Relaxed crystal structures

Bi2O2(SeO3) (Cmc21), relaxed in r2SCAN:
{"group": "Cmc2_1", "cell": {"a": 5.815, "b": 15.113, "c": 5.616}, "sites": [["Bi", "4a", 0, 0.0768, 0.5], ["Bi", "4a", 0, 0.5826, 0.008], ["Se", "4a", 0, 0.2365, 0.0178], ["O", "8b", 0.2323, 0.9964, 0.2795], ["O", "8b", 0.2215, 0.1871, 0.1682], ["O", "4a", 0, 0.342, 0.1314]]}

Lu2O2(SeO3) (Cmc21), relaxed in r2SCAN:
{"group": "Cmc2_1", "cell": {"a": 5.534, "b": 15.529, "c": 5.424}, "sites": [["Lu", "4a", 0, 0.0628, 0.4368], ["Lu", "4a", 0, 0.5722, 0], ["Se", "4a", 0, 0.2226, 0.0732], ["O", "8b", 0.2495, 0.9843, 0.2243], ["O", "8b", 0.2273, 0.1625, 0.212], ["O", "4a", 0, 0.3126, 0.2388]]}

La2O2(SeO3) (Cmc21), relaxed in r2SCAN:
{"group": "Cmc2_1", "cell": {"a": 5.879, "b": 15.245, "c": 5.764}, "sites": [["La", "4a", 0, 0.0812, 0.4368], ["La", "4a", 0, 0.5782, -0.033], ["Se", "4a", 0, 0.2328, -0.0284], ["O", "8b", 0.2412, 0.9955, 0.2115], ["O", "8b", 0.219, 0.1887, 0.1306], ["O", "4a", 0, 0.3388, 0.0587]]}

Tl2SeO3 (Cm), relaxed in r2SCAN:
{"group": "Cm", "cell": {"a": 11.449, "b": 5.867, "c": 7.618, "beta": 98.38}, "sites": [["Tl", "2a", 0.005, 0, 0.01], ["Tl", "2a", 0.9628, 0, 0.5199], ["Tl", "2a", 0.3191, 0, 0.6421], ["Tl", "2a", 0.6623, 0, 0.2978], ["Se", "2a", 0.3509, 0, 0.1626], ["Se", "2a", 0.6544, 0, 0.7563], ["O", "4b", 0.4429, 0.2238, 0.2308], ["O", "2a", 0.2524, 0, 0.3084], ["O", "4b", 0.6474, 0.2238, 0.6091], ["O", "2a", 0.7962, 0, 0.851]]}

Bi2O2(SeO3) (Cc), relaxed in r2SCAN:
{"group": "Cc", "cell": {"a": 15.16, "b": 3.995, "c": 8.003, "beta": 105.1}, "sites": [["Bi", "4a", 0.168, 0.4799, 0.084], ["Bi", "4a", 0.8334, 0.4807, 0.9119], ["Se", "4a", -0.0008, 0.085, 0.2702], ["O", "4a", 0.2476, 0.9896, 0.124], ["O", "4a", 0.7502, 0.0239, 0.8752], ["O", "4a", -0.0045, 0.242, 0.0707], ["O", "4a", 0.0933, 0.8349, 0.2999], ["O", "4a", 0.9037, 0.838, 0.2136]]}

Bi2O2(SeO3) (Cmc21), relaxed in r2SCAN:
{"group": "Cmc2_1", "cell": {"a": 14.644, "b": 5.749, "c": 5.813}, "sites": [["Bi", "8b", 0.1693, 0.2686, 0.25], ["Se", "4a", 0, 0.7578, 0.2631], ["O", "8b", 0.2568, 0.5023, 0.4544], ["O", "8b", 0.0932, 0.6607, 0.1084], ["O", "4a", 0, 0.0454, 0.2161]]}

Bi2O2(SeO3) (Aem2), relaxed in r2SCAN:
{"group": "Aem2", "cell": {"a": 5.669, "b": 14.852, "c": 5.774}, "sites": [["Bi", "8d", 0.2557, 0.0814, 0.25], ["Se", "4c", 0.7525, 0.25, 0.2678], ["O", "4a", 0, 0, 0.4582], ["O", "4b", 0.5, 0, 0.4551], ["O", "8d", 0.6611, 0.1573, 0.1115], ["O", "4c", 0.0457, 0.25, 0.2272]]}
